Relaxed structures from a DFT study of one Ne atom in amorphous HfSiO4

They can include metastable forms, forms that only their symmetry keeps from distorting, and reference structures, such as a clean host or a free molecule. Many lattices were held, and may come from another functional. Learned potentials proposed many of the starting structures, and made any amorphous part.

A cell of the film with one added Ne (18 Hf, 1 Ne, 72 O and 18 Si atoms), relaxed in r2SCAN+rVV10:
109
Lattice="11.5174 -0.1137 0.3405 -0.1137 11.4599 0.1998 0.3405 0.1998 11.2879" pbc="T T T"
O 4.527 0.004 1.008
O 0.668 8.425 0.957
Hf 1.196 1.515 1.286
O 8.545 2.227 1.329
O 9.604 9.01 1.256
O 8.191 11.254 1.26
O 0.947 3.487 1.369
O 11.102 0.339 1.493
Si 8.475 3.894 1.507
Si 10.689 7.786 1.454
O 9.988 4.27 1.911
O 7.478 6.989 1.947
O 3.362 9.26 2.083
Ne 4.753 2.893 2.229
O 2.497 6.289 2.153
Hf 7.671 9.206 2.188
Si 4.421 10.401 2.429
Hf 1.87 8.156 2.477
O 5.865 9.742 2.602
Hf 9.595 0.587 2.694
Si 11.276 3.708 2.736
O 7.476 4.156 2.761
O 2.111 1.005 2.902
O 10.536 7.084 2.909
O 4.975 6.284 3.227
O 10.944 2.254 3.447
Si 3.411 5.925 3.425
Hf 6.886 6.231 3.727
O 8.182 10.688 3.719
O 0.947 9.36 3.756
O 4.089 11.14 3.849
O 11.467 4.835 3.88
O 7.784 8.178 4.068
Si 2.984 0.627 4.187
O 8.674 1.67 4.223
O 3.013 4.588 4.199
Si 10.399 6.047 4.179
O 8.858 5.542 4.365
O 2.868 7.236 4.389
O 10.815 11.319 4.647
Hf 7.873 3.557 4.8
O 6.268 4.71 4.91
Si 0.451 10.366 4.871
Hf 7.295 0.225 5.042
O 3.623 1.873 4.956
O 6.529 2.094 5.349
O 1.778 11.278 5.415
O 10.912 6.759 5.506
Hf 10.586 1.579 5.617
Si 7.576 8.338 5.679
O 0.875 2.341 5.788
O 9.757 3.477 5.841
O 3.937 9.105 5.823
Hf 2.52 3.611 5.856
O 6.705 6.996 5.892
Si 3.174 7.674 5.923
O 6.545 9.603 5.983
O 8.685 0.192 6.353
O 5.229 11.49 6.364
O 11.351 9.42 6.472
O 4.487 3.941 6.596
O 8.83 8.612 6.61
Hf 4.98 1.988 6.74
O 1.764 7.708 6.723
Si 5.044 9.916 6.669
Hf 5.83 5.386 6.846
O 4.059 6.633 6.822
O 7.738 4.333 6.885
O 1.805 4.951 7.03
O 11.068 0.331 7.188
Si 9.296 4.135 7.299
Hf 11.281 7.442 7.297
O 3.053 2.023 7.395
Hf 1.478 0.859 7.479
Hf 9.658 10.238 7.612
O 9.909 5.515 7.899
O 6.265 2.332 8.214
O 9.716 2.87 8.241
O 4.78 9.683 8.227
Hf 2.413 6.292 8.41
O 2.274 10.68 8.364
O 5.986 5.497 8.818
O 0.43 6.56 8.763
O 10.484 8.642 8.763
O 0.561 1.942 8.853
O 2.894 8.107 9.127
Si 3.325 9.637 9.072
O 8.794 10.452 9.365
Si 10.668 2.504 9.543
O 3.475 5.195 9.642
O 4.872 0.976 9.789
Si 5.963 2.165 9.782
O 8.585 7.071 9.862
Hf 10.266 5.765 9.986
Si 5.02 5.051 10.063
O 10.809 3.911 10.329
O 9.826 1.421 10.399
O 5.38 3.509 10.461
Hf 9.303 8.926 10.459
O 3.644 10.178 10.567
O 7.221 1.677 10.672
Si 4.007 0.214 10.913
O 2.645 1.031 11.139
O 5.471 6.024 11.287
Si 8.579 1.299 11.393
Hf 7.271 6.756 11.377
O 7.526 8.842 11.446
O 8.437 4.981 11.481
O 10.611 7.098 11.458

A cell of the film with one added Ne (18 Hf, 1 Ne, 72 O and 18 Si atoms), relaxed in r2SCAN+rVV10:
109
Lattice="11.5174 -0.1137 0.3405 -0.1137 11.4599 0.1998 0.3405 0.1998 11.2879" pbc="T T T"
O 4.521 0.012 1.016
O 0.663 8.425 0.961
Hf 1.197 1.487 1.29
O 8.545 2.227 1.328
O 9.6 9.022 1.27
O 8.19 11.255 1.265
O 0.955 3.454 1.393
O 11.096 0.324 1.506
Si 8.482 3.894 1.505
Si 10.681 7.794 1.453
O 10 4.261 1.905
O 7.478 6.988 1.947
O 3.348 9.272 2.089
O 2.506 6.297 2.162
Hf 7.667 9.203 2.19
Si 4.418 10.403 2.433
Hf 1.864 8.159 2.484
O 5.858 9.735 2.595
Hf 9.587 0.581 2.702
Si 11.276 3.692 2.745
O 7.481 4.155 2.759
O 2.112 0.982 2.905
O 10.535 7.072 2.899
O 4.981 6.292 3.233
Si 3.419 5.931 3.432
O 10.931 2.246 3.462
Hf 6.892 6.231 3.729
O 8.172 10.686 3.725
O 0.939 9.358 3.763
O 11.47 4.829 3.88
O 4.099 11.138 3.859
O 7.786 8.178 4.07
Si 2.988 0.62 4.194
O 8.666 1.664 4.228
O 3.022 4.59 4.2
Si 10.402 6.042 4.175
O 8.862 5.538 4.365
O 2.871 7.241 4.393
O 10.812 11.317 4.657
Hf 7.872 3.553 4.798
O 6.27 4.711 4.909
Si 0.45 10.367 4.878
Hf 7.292 0.224 5.05
O 3.624 1.873 4.953
O 6.522 2.092 5.346
O 1.78 11.274 5.423
O 10.917 6.761 5.498
Hf 10.582 1.577 5.625
Si 7.579 8.337 5.682
O 0.875 2.337 5.79
O 9.757 3.476 5.838
O 3.938 9.11 5.827
Hf 2.519 3.608 5.853
O 6.71 6.994 5.893
Si 3.177 7.68 5.926
O 6.547 9.601 5.99
O 8.685 0.194 6.359
O 5.23 11.488 6.378
O 11.354 9.423 6.481
O 4.486 3.943 6.597
O 8.836 8.613 6.609
Hf 4.98 1.99 6.74
O 1.766 7.712 6.725
Si 5.047 9.913 6.678
Hf 5.832 5.385 6.845
O 4.061 6.638 6.825
O 7.734 4.319 6.878
O 1.801 4.952 7.02
O 11.07 0.33 7.199
Si 9.291 4.128 7.297
Hf 11.277 7.448 7.291
O 3.053 2.022 7.393
Hf 1.481 0.856 7.485
Hf 9.657 10.24 7.62
O 9.893 5.513 7.896
O 6.266 2.324 8.213
O 9.718 2.863 8.237
O 4.781 9.67 8.233
Hf 2.411 6.29 8.399
O 2.279 10.678 8.374
O 0.419 6.563 8.741
O 6.035 5.486 8.812
O 10.476 8.639 8.764
O 0.567 1.95 8.854
O 2.888 8.1 9.136
Si 3.326 9.629 9.08
O 8.8 10.46 9.373
Si 10.672 2.509 9.541
O 3.516 5.176 9.576
O 4.872 0.976 9.794
Si 5.97 2.157 9.782
O 8.571 7.074 9.853
Si 5.048 5.044 10.041
Hf 10.259 5.775 9.973
O 10.806 3.922 10.318
O 9.837 1.426 10.406
O 5.4 3.506 10.464
Hf 9.3 8.924 10.463
O 3.655 10.169 10.573
O 7.23 1.663 10.664
Si 4.008 0.209 10.915
O 2.638 1.015 11.132
Ne 1.477 5.889 11.233
O 5.468 6.028 11.267
Si 8.586 1.297 11.394
Hf 7.27 6.755 11.374
O 10.584 7.133 11.441
O 7.524 8.84 11.448
O 8.445 4.986 11.483

A cell of the film with one added Ne (18 Hf, 1 Ne, 72 O and 18 Si atoms), relaxed in r2SCAN+rVV10:
109
Lattice="11.5174 -0.1137 0.3405 -0.1137 11.4599 0.1998 0.3405 0.1998 11.2879" pbc="T T T"
O 4.5 0.006 1.005
O 0.678 8.436 0.969
Hf 1.194 1.528 1.284
O 8.547 2.214 1.334
O 9.612 9.003 1.262
O 8.198 11.242 1.258
O 0.947 3.5 1.368
O 11.107 0.34 1.488
Si 8.474 3.881 1.517
Si 10.704 7.786 1.465
O 9.983 4.266 1.924
O 7.488 6.984 1.958
O 2.501 6.279 2.146
O 3.384 9.233 2.075
Hf 7.674 9.205 2.188
Si 4.417 10.399 2.421
Hf 1.883 8.149 2.482
O 5.873 9.767 2.59
Hf 9.604 0.581 2.692
Si 11.278 3.71 2.739
O 7.475 4.143 2.77
O 2.103 1.011 2.899
O 10.549 7.087 2.921
O 4.979 6.276 3.225
O 10.954 2.25 3.443
Si 3.415 5.911 3.416
Hf 6.887 6.229 3.736
O 8.19 10.686 3.718
O 0.97 9.356 3.766
O 4.069 11.13 3.838
O 11.47 4.833 3.888
O 7.765 8.186 4.071
Si 2.979 0.631 4.181
O 8.688 1.668 4.224
O 3.018 4.571 4.185
Si 10.405 6.046 4.186
O 8.863 5.543 4.368
O 2.866 7.213 4.387
O 10.822 11.311 4.643
Hf 7.884 3.558 4.806
O 3.627 1.879 4.941
O 6.274 4.706 4.913
Si 0.458 10.362 4.874
Hf 7.301 0.225 5.036
O 6.547 2.098 5.358
O 1.779 11.284 5.418
O 10.918 6.756 5.514
Hf 10.588 1.576 5.605
Si 7.564 8.342 5.684
O 0.874 2.345 5.783
Hf 2.523 3.606 5.847
O 3.938 9.094 5.789
O 9.763 3.471 5.857
O 6.707 6.991 5.891
Si 3.18 7.664 5.915
O 6.533 9.603 6.004
O 5.224 11.505 6.299
O 8.68 0.181 6.355
O 11.355 9.418 6.475
O 4.486 3.937 6.591
O 8.826 8.617 6.603
Si 5.013 9.941 6.637
Hf 4.984 1.988 6.733
O 1.775 7.707 6.723
Hf 5.834 5.377 6.846
O 4.072 6.637 6.824
O 7.747 4.345 6.886
O 1.822 4.952 7.025
O 11.055 0.338 7.182
Si 9.301 4.141 7.311
Hf 11.294 7.435 7.304
O 3.059 2.001 7.384
Hf 1.457 0.87 7.478
Hf 9.66 10.23 7.612
O 9.928 5.518 7.907
O 6.26 2.328 8.216
O 4.677 9.797 8.188
O 9.693 2.887 8.273
Hf 2.431 6.288 8.411
O 2.159 10.666 8.395
Ne 6.604 8.172 8.632
O 0.554 1.961 8.847
O 5.99 5.453 8.815
O 0.451 6.556 8.768
O 10.487 8.63 8.762
O 2.902 8.109 9.122
Si 3.26 9.658 9.069
O 8.801 10.437 9.369
Si 10.661 2.51 9.556
O 3.482 5.19 9.648
O 4.873 0.965 9.787
Si 5.963 2.154 9.784
O 8.62 7.047 9.891
Hf 10.295 5.76 9.999
Si 5.027 5.033 10.069
O 9.83 1.412 10.405
O 10.818 3.905 10.359
O 5.377 3.492 10.478
Hf 9.321 8.916 10.466
O 3.595 10.193 10.564
O 7.224 1.663 10.67
Si 3.987 0.224 10.906
O 2.638 1.066 11.125
O 5.486 6.019 11.278
Si 8.581 1.289 11.395
Hf 7.289 6.741 11.39
O 7.54 8.829 11.446
O 8.436 4.963 11.492
O 10.643 7.088 11.473

A cell of the film with one added Ne (18 Hf, 1 Ne, 72 O and 18 Si atoms), relaxed in r2SCAN+rVV10:
109
Lattice="11.5174 -0.1137 0.3405 -0.1137 11.4599 0.1998 0.3405 0.1998 11.2879" pbc="T T T"
O 0.668 8.401 0.946
O 4.576 -0.027 1.019
Hf 1.174 1.462 1.311
O 8.525 2.202 1.33
O 9.61 8.984 1.252
O 8.165 11.227 1.264
O 0.953 3.445 1.398
O 11.067 0.315 1.492
Si 8.472 3.871 1.505
Si 10.692 7.756 1.451
O 9.989 4.23 1.911
O 7.494 6.972 1.945
O 2.493 6.27 2.147
O 3.343 9.262 2.082
Hf 7.672 9.186 2.183
Si 4.431 10.371 2.443
Hf 1.864 8.14 2.47
O 5.856 9.674 2.622
Hf 9.569 0.568 2.698
Si 11.274 3.676 2.747
O 7.465 4.141 2.752
O 2.097 0.968 2.923
O 10.549 7.062 2.911
O 4.974 6.27 3.215
Si 3.411 5.909 3.417
O 10.932 2.223 3.457
Hf 6.883 6.218 3.719
O 0.942 9.345 3.747
O 8.162 10.672 3.722
O 11.46 4.808 3.886
O 4.101 11.123 3.858
O 7.804 8.157 4.063
Si 2.985 0.598 4.199
O 8.652 1.657 4.217
O 3.018 4.576 4.201
Si 10.395 6.023 4.178
O 8.851 5.521 4.355
O 2.87 7.227 4.375
O 10.803 11.297 4.641
Hf 7.862 3.542 4.796
O 6.261 4.702 4.906
Si 0.439 10.346 4.864
Hf 7.282 0.216 5.046
O 3.618 1.849 4.964
O 6.516 2.084 5.361
O 1.773 11.248 5.425
O 10.898 6.731 5.51
Hf 10.579 1.562 5.613
Si 7.577 8.323 5.669
O 0.869 2.324 5.782
O 9.749 3.461 5.828
O 3.93 9.1 5.816
Hf 2.512 3.595 5.855
O 6.695 6.987 5.877
Si 3.172 7.667 5.908
O 6.545 9.592 5.959
O 8.681 0.182 6.349
O 5.226 11.475 6.379
O 11.338 9.39 6.456
O 4.485 3.93 6.604
O 8.82 8.588 6.617
O 1.757 7.693 6.705
Si 5.051 9.896 6.659
Hf 4.969 1.975 6.751
Hf 5.829 5.378 6.84
O 4.056 6.627 6.808
O 7.729 4.306 6.875
O 1.799 4.931 7.031
O 11.074 0.293 7.16
Si 9.287 4.105 7.292
Hf 11.272 7.426 7.295
O 3.034 2.024 7.399
Hf 1.482 0.822 7.458
Hf 9.651 10.22 7.604
O 9.901 5.478 7.905
O 6.244 2.3 8.235
O 9.703 2.823 8.214
O 4.815 9.634 8.215
Hf 2.411 6.302 8.385
O 2.329 10.684 8.368
O 0.51 1.846 8.836
O 6.063 5.503 8.808
O 0.422 6.544 8.756
O 10.504 8.647 8.759
O 2.878 8.111 9.108
Si 3.365 9.62 9.067
O 8.786 10.431 9.355
Si 10.639 2.451 9.526
O 3.548 5.275 9.588
O 4.793 1.021 9.83
Si 5.929 2.165 9.803
O 8.614 7.061 9.853
Si 5.072 5.085 10.041
Hf 10.272 5.727 9.987
Ne 2.229 3.246 10.177
O 10.811 3.862 10.301
O 9.773 1.395 10.39
O 5.386 3.539 10.458
Hf 9.322 8.916 10.451
O 3.736 10.126 10.559
O 7.172 1.649 10.699
Si 4.019 0.156 10.946
O 2.604 0.848 11.225
O 5.497 6.049 11.277
Si 8.542 1.275 11.4
Hf 7.303 6.749 11.37
O 7.541 8.828 11.439
O 8.453 4.958 11.473
O 10.617 7.054 11.467

A cell of the film with one added Ne (18 Hf, 1 Ne, 72 O and 18 Si atoms), relaxed in r2SCAN+rVV10:
109
Lattice="11.5174 -0.1137 0.3405 -0.1137 11.4599 0.1998 0.3405 0.1998 11.2879" pbc="T T T"
O 4.528 0.037 1.009
O 0.681 8.44 0.965
Hf 1.21 1.534 1.292
O 8.559 2.243 1.325
O 9.615 9.018 1.27
O 8.213 11.268 1.257
O 0.958 3.505 1.369
O 11.118 0.356 1.502
Si 8.487 3.91 1.506
Si 10.703 7.798 1.461
O 10 4.283 1.915
O 7.489 7.004 1.941
O 3.373 9.285 2.079
O 2.51 6.306 2.156
Hf 7.684 9.223 2.181
Si 4.433 10.426 2.425
Hf 1.888 8.175 2.48
O 5.877 9.767 2.584
Hf 9.607 0.602 2.697
Si 11.288 3.722 2.738
O 7.485 4.17 2.759
O 2.132 1.023 2.901
O 10.55 7.093 2.912
O 4.989 6.3 3.225
O 10.96 2.267 3.45
Si 3.426 5.941 3.425
Hf 6.899 6.246 3.722
O 8.191 10.706 3.719
O 0.965 9.379 3.756
O 11.481 4.847 3.884
O 4.11 11.158 3.851
O 7.789 8.194 4.058
Si 3.004 0.645 4.189
O 8.687 1.688 4.22
O 3.03 4.603 4.199
Si 10.413 6.058 4.181
O 8.87 5.557 4.365
O 2.888 7.255 4.39
O 10.829 11.334 4.649
Hf 7.889 3.576 4.8
O 6.284 4.729 4.911
Si 0.468 10.383 4.872
Hf 7.309 0.245 5.043
O 3.642 1.892 4.956
O 6.546 2.114 5.355
O 1.794 11.297 5.415
O 10.926 6.772 5.506
Hf 10.599 1.594 5.619
Si 7.585 8.358 5.668
O 0.891 2.358 5.79
O 9.773 3.494 5.837
O 3.951 9.127 5.827
Hf 2.535 3.63 5.858
O 6.716 7.017 5.888
Si 3.194 7.693 5.924
O 6.556 9.626 5.972
O 8.706 0.213 6.349
O 5.244 11.512 6.374
O 11.371 9.432 6.471
O 4.503 3.963 6.597
O 8.841 8.637 6.591
Hf 4.997 2.011 6.745
O 1.785 7.726 6.726
Si 5.061 9.936 6.67
Hf 5.849 5.406 6.846
O 4.079 6.654 6.824
O 7.757 4.352 6.886
O 1.822 4.973 7.029
O 11.088 0.342 7.186
Si 9.315 4.15 7.297
Hf 11.304 7.45 7.296
O 3.068 2.05 7.394
Hf 1.499 0.876 7.469
Hf 9.674 10.247 7.603
O 9.933 5.528 7.899
O 6.28 2.357 8.219
O 9.736 2.881 8.234
O 4.811 9.691 8.229
O 2.313 10.702 8.346
Hf 2.434 6.311 8.411
O 10.488 8.642 8.746
O 0.579 1.955 8.847
O 6.007 5.514 8.819
O 0.452 6.576 8.767
O 2.912 8.128 9.127
Si 3.353 9.656 9.067
O 8.813 10.463 9.356
Si 10.686 2.519 9.538
O 3.496 5.21 9.639
O 4.877 1.007 9.79
Si 5.978 2.186 9.786
O 8.609 7.088 9.861
Hf 10.287 5.782 9.986
Si 5.041 5.072 10.065
O 10.825 3.925 10.325
O 9.844 1.436 10.396
O 5.405 3.532 10.472
Hf 9.331 8.945 10.455
O 3.66 10.201 10.563
Ne 11.664 10.489 10.646
O 7.236 1.684 10.67
Si 4.013 0.239 10.91
O 2.642 1.043 11.133
O 5.486 6.052 11.283
Si 8.597 1.314 11.391
Hf 7.29 6.776 11.37
O 7.551 8.86 11.437
O 8.454 4.998 11.48
O 10.633 7.117 11.457

A cell of the film with one added Ne (18 Hf, 1 Ne, 72 O and 18 Si atoms), relaxed in r2SCAN+rVV10:
109
Lattice="11.6699 0.1349 -0.0654 0.1347 11.7919 0.1123 -0.0658 0.1134 11.0228" pbc="T T T"
Si 9.684 0.119 0.229
O 2.832 3.02 0.341
O 7.584 3.05 0.292
O 3.228 7.384 0.326
Hf 6.395 11.008 0.478
Hf 5.739 2.356 0.671
O 1.703 5.279 0.76
O 10.321 10.44 0.761
Hf 9.266 8.793 1.038
Hf 10.206 3.203 1.162
O 9.805 1.257 1.343
O 9.953 5.204 1.304
Si 1.874 3.807 1.45
O 0.455 3.055 1.483
Si 6.717 6.167 1.474
O 5.181 9.625 1.479
O 7.768 7.414 1.714
O 7.755 9.984 1.798
O 4.974 3.682 1.898
O 6.159 0.855 2.033
Hf 3.838 8.257 1.977
O 5.455 6.95 2.14
O 10.48 7.736 2.142
O 7.197 4.95 2.43
Si 10.421 6.175 2.491
O 2.205 9.024 2.741
O 2.619 3.865 2.881
O 9.251 3.258 3.041
Hf 6.625 8.719 2.953
O 0.173 5.555 3.169
Si 4.21 3.842 3.331
Si 8.318 4.558 3.483
O 9.288 5.874 3.717
Hf 5.652 0.846 3.982
O 4.76 8.339 3.951
Si 2.122 10.003 4.013
O 3.409 10.983 4.011
O 4.622 2.496 4.136
O 4.592 5.142 4.218
O 0.571 10.416 4.22
O 6.266 10.525 4.177
O 8.045 8.709 4.369
O 7.493 0.928 4.719
Si 0.537 5.997 4.689
O 1.869 6.918 4.702
O 7.763 3.81 4.814
O 9.995 11.862 4.838
Hf 9.229 2.136 4.943
O 11.13 2.624 5.042
O 11.028 7.06 5.184
Hf 8.229 10.657 5.157
Si 11.122 10.731 5.326
O 7.311 6.318 5.363
Hf 4.656 9.923 5.416
O 0.923 4.691 5.534
Hf 5.294 6.46 5.54
O 2.623 9.217 5.471
O 9.995 9.552 5.61
Hf 9.158 7.394 5.686
O 4.801 0.203 5.764
Si 2.348 7.675 6.045
Si 0.479 3.26 6.099
O 5.842 8.441 6.191
O 1.8 2.315 6.341
O 3.679 7.02 6.588
Hf 7.788 4.689 6.719
O 0.271 10.854 6.733
O 8.987 2.966 6.76
O 9.297 5.809 6.876
O 7.53 10.633 6.957
O 5.768 5.237 7.154
O 1.276 7.808 7.203
Si 4.698 0.146 7.404
O 9.651 0.574 7.495
O 11.485 3.592 7.497
O 4.721 10.278 7.574
O 8.241 8.18 7.667
Si 2.039 1.753 7.838
O 3.266 0.708 7.889
O 6.01 0.773 8.052
Hf 6.316 8.981 8.078
O 10.704 7.812 8.311
O 0.657 1.094 8.431
Hf 10.281 2.304 8.357
Hf 11.392 11.201 8.544
Si 0.604 7.977 8.645
Hf 7.969 11.831 8.65
O 2.504 3.022 8.754
Si 9.361 8.555 8.801
O 9.566 10.183 8.824
O 7.492 4.553 8.906
O 8.162 2.048 8.964
O 5.551 7.439 8.971
Hf 5.605 5.517 9.219
O 0.729 9.472 9.23
O 6.708 10.273 9.638
O 1.201 6.871 9.655
O 3.367 5.327 9.811
O 10.477 0.718 9.937
Si 8.131 3.39 9.85
O 4.959 3.482 9.901
Si 3.343 3.639 9.944
O 9.774 3.529 10.094
O 8.944 8.118 10.288
Ne 3.135 10.581 10.4
O 5.108 0.812 10.75
Si 2.313 6.339 10.666
O 8.183 11.906 10.829
O 6.372 5.781 11.024

A cell of the film with one added Ne (18 Hf, 1 Ne, 72 O and 18 Si atoms), relaxed in r2SCAN+rVV10:
109
Lattice="11.6699 0.1349 -0.0654 0.1347 11.7919 0.1123 -0.0658 0.1134 11.0228" pbc="T T T"
Si 9.682 0.118 0.229
O 2.839 3.016 0.336
O 7.572 3.041 0.284
O 3.219 7.387 0.325
Ne 2.113 11.72 0.325
Hf 6.39 11.004 0.469
Hf 5.728 2.35 0.661
O 1.705 5.273 0.761
O 10.32 10.44 0.766
Hf 9.266 8.792 1.038
Hf 10.211 3.2 1.159
O 9.8 1.256 1.343
O 9.96 5.201 1.301
Si 1.879 3.799 1.446
O 0.461 3.044 1.476
Si 6.717 6.166 1.47
O 5.172 9.624 1.466
O 7.769 7.412 1.712
O 7.749 9.981 1.792
O 4.976 3.679 1.893
O 6.149 0.851 2.025
Hf 3.835 8.256 1.976
O 5.455 6.95 2.134
O 10.483 7.734 2.138
O 7.198 4.949 2.426
Si 10.424 6.173 2.489
O 2.202 9.028 2.738
O 2.623 3.856 2.877
Hf 6.623 8.718 2.949
O 9.254 3.258 3.036
O 0.174 5.552 3.17
Si 4.214 3.84 3.327
Si 8.32 4.557 3.478
O 9.288 5.873 3.714
O 4.758 8.341 3.947
Hf 5.654 0.844 3.975
Si 2.123 10.006 4.013
O 3.41 10.987 4.009
O 4.631 2.498 4.135
O 4.592 5.144 4.21
O 0.573 10.418 4.224
O 6.267 10.523 4.172
O 8.043 8.704 4.364
O 7.499 0.925 4.704
Si 0.538 5.995 4.69
O 1.865 6.922 4.701
O 7.765 3.807 4.809
O 9.998 11.86 4.846
Hf 9.233 2.135 4.936
O 11.134 2.625 5.033
O 11.027 7.052 5.189
Hf 8.231 10.655 5.151
Si 11.123 10.726 5.33
O 7.311 6.314 5.359
Hf 4.657 9.923 5.413
O 0.93 4.69 5.533
Hf 5.294 6.457 5.537
O 2.626 9.218 5.47
O 9.994 9.546 5.604
Hf 9.155 7.391 5.684
O 4.808 0.202 5.761
Si 2.349 7.676 6.044
Si 0.481 3.257 6.093
O 5.843 8.439 6.186
O 1.802 2.313 6.336
O 3.68 7.018 6.583
Hf 7.787 4.683 6.715
O 0.271 10.839 6.741
O 8.989 2.962 6.754
O 9.293 5.807 6.878
O 7.535 10.631 6.951
O 5.768 5.235 7.15
O 1.28 7.807 7.206
Si 4.704 0.147 7.402
O 9.658 0.57 7.498
O 11.485 3.59 7.491
O 4.725 10.278 7.571
O 8.245 8.179 7.667
Si 2.042 1.753 7.834
O 3.274 0.715 7.886
O 6.018 0.774 8.046
Hf 6.319 8.978 8.073
O 10.709 7.816 8.312
O 0.66 1.093 8.427
Hf 10.284 2.301 8.355
Si 0.61 7.977 8.647
Hf 11.402 11.199 8.552
Hf 7.975 11.828 8.646
O 2.499 3.027 8.748
Si 9.365 8.555 8.801
O 9.573 10.182 8.827
O 7.489 4.548 8.902
O 8.165 2.045 8.959
O 5.553 7.439 8.969
Hf 5.607 5.517 9.216
O 0.742 9.47 9.239
O 6.711 10.271 9.631
O 1.197 6.863 9.655
Si 8.129 3.385 9.847
O 3.368 5.328 9.81
O 10.483 0.718 9.941
O 4.959 3.481 9.891
Si 3.343 3.64 9.937
O 9.771 3.526 10.094
O 8.948 8.116 10.288
O 5.096 0.802 10.741
Si 2.311 6.336 10.665
O 8.183 11.903 10.825
O 6.375 5.781 11.02

A cell of the film with one added Ne (18 Hf, 1 Ne, 72 O and 18 Si atoms), relaxed in r2SCAN+rVV10:
109
Lattice="11.6699 0.1349 -0.0654 0.1347 11.7919 0.1123 -0.0658 0.1134 11.0228" pbc="T T T"
Si 9.685 0.123 0.23
O 2.83 3.032 0.339
O 7.579 3.046 0.289
O 3.235 7.405 0.309
Hf 6.393 11.007 0.475
Hf 5.733 2.353 0.664
O 1.719 5.301 0.77
O 10.322 10.445 0.767
Hf 9.268 8.797 1.041
Hf 10.204 3.212 1.159
O 9.811 1.263 1.34
O 9.947 5.212 1.305
Si 1.877 3.823 1.448
O 0.453 3.081 1.468
Si 6.721 6.166 1.472
O 5.176 9.627 1.474
O 7.77 7.414 1.716
O 7.752 9.984 1.797
O 4.976 3.678 1.894
O 6.153 0.854 2.029
Hf 3.841 8.253 1.974
O 5.455 6.948 2.131
O 10.481 7.74 2.146
O 7.198 4.95 2.431
Si 10.419 6.179 2.493
O 2.2 8.995 2.746
O 2.622 3.877 2.879
O 9.255 3.26 3.042
Hf 6.625 8.718 2.952
O 0.17 5.554 3.17
Si 4.213 3.843 3.328
Ne 1.487 1.278 3.432
Si 8.32 4.559 3.484
O 9.287 5.876 3.721
Hf 5.656 0.846 3.979
O 4.766 8.334 3.952
Si 2.121 9.974 4.018
O 3.409 10.954 4.008
O 4.619 2.494 4.132
O 4.6 5.141 4.214
O 0.569 10.384 4.227
O 6.268 10.525 4.176
O 8.044 8.708 4.369
O 7.497 0.927 4.714
Si 0.536 5.997 4.689
O 1.87 6.912 4.706
O 7.764 3.809 4.814
O 10 11.857 4.838
Hf 9.23 2.136 4.945
O 11.127 2.628 5.05
O 11.028 7.062 5.185
Hf 8.23 10.656 5.157
Si 11.122 10.721 5.329
O 7.313 6.317 5.364
Hf 4.657 9.922 5.414
O 0.919 4.692 5.536
Hf 5.295 6.457 5.54
O 2.629 9.201 5.479
O 9.991 9.548 5.619
Hf 9.158 7.394 5.688
O 4.799 0.203 5.759
Si 0.477 3.263 6.105
Si 2.352 7.66 6.053
O 5.836 8.436 6.195
O 1.799 2.321 6.342
O 3.678 6.997 6.595
Hf 7.79 4.689 6.72
O 0.274 10.851 6.734
O 8.986 2.966 6.762
O 9.299 5.81 6.88
O 7.532 10.631 6.955
O 5.772 5.237 7.155
O 1.277 7.797 7.208
Si 4.701 0.15 7.4
O 9.653 0.574 7.493
O 11.485 3.596 7.504
O 4.723 10.282 7.573
O 8.241 8.18 7.672
Si 2.041 1.757 7.838
O 3.272 0.719 7.887
O 6.016 0.777 8.044
Hf 6.316 8.981 8.079
O 10.705 7.819 8.314
O 0.66 1.095 8.429
Hf 10.281 2.304 8.358
Hf 11.398 11.203 8.544
Si 0.606 7.98 8.648
Hf 7.972 11.831 8.649
O 2.5 3.03 8.752
Si 9.361 8.559 8.804
O 9.57 10.186 8.827
O 7.49 4.552 8.905
O 8.163 2.047 8.964
O 5.552 7.443 8.977
Hf 5.607 5.521 9.218
O 0.74 9.475 9.231
O 6.711 10.275 9.636
O 1.195 6.872 9.661
Si 8.129 3.389 9.849
O 3.369 5.335 9.808
O 10.478 0.719 9.936
O 4.957 3.486 9.898
Si 3.341 3.648 9.94
O 9.771 3.531 10.093
O 8.947 8.121 10.292
O 5.101 0.806 10.745
Si 2.318 6.351 10.663
O 8.183 11.907 10.83
O 6.381 5.78 11.022
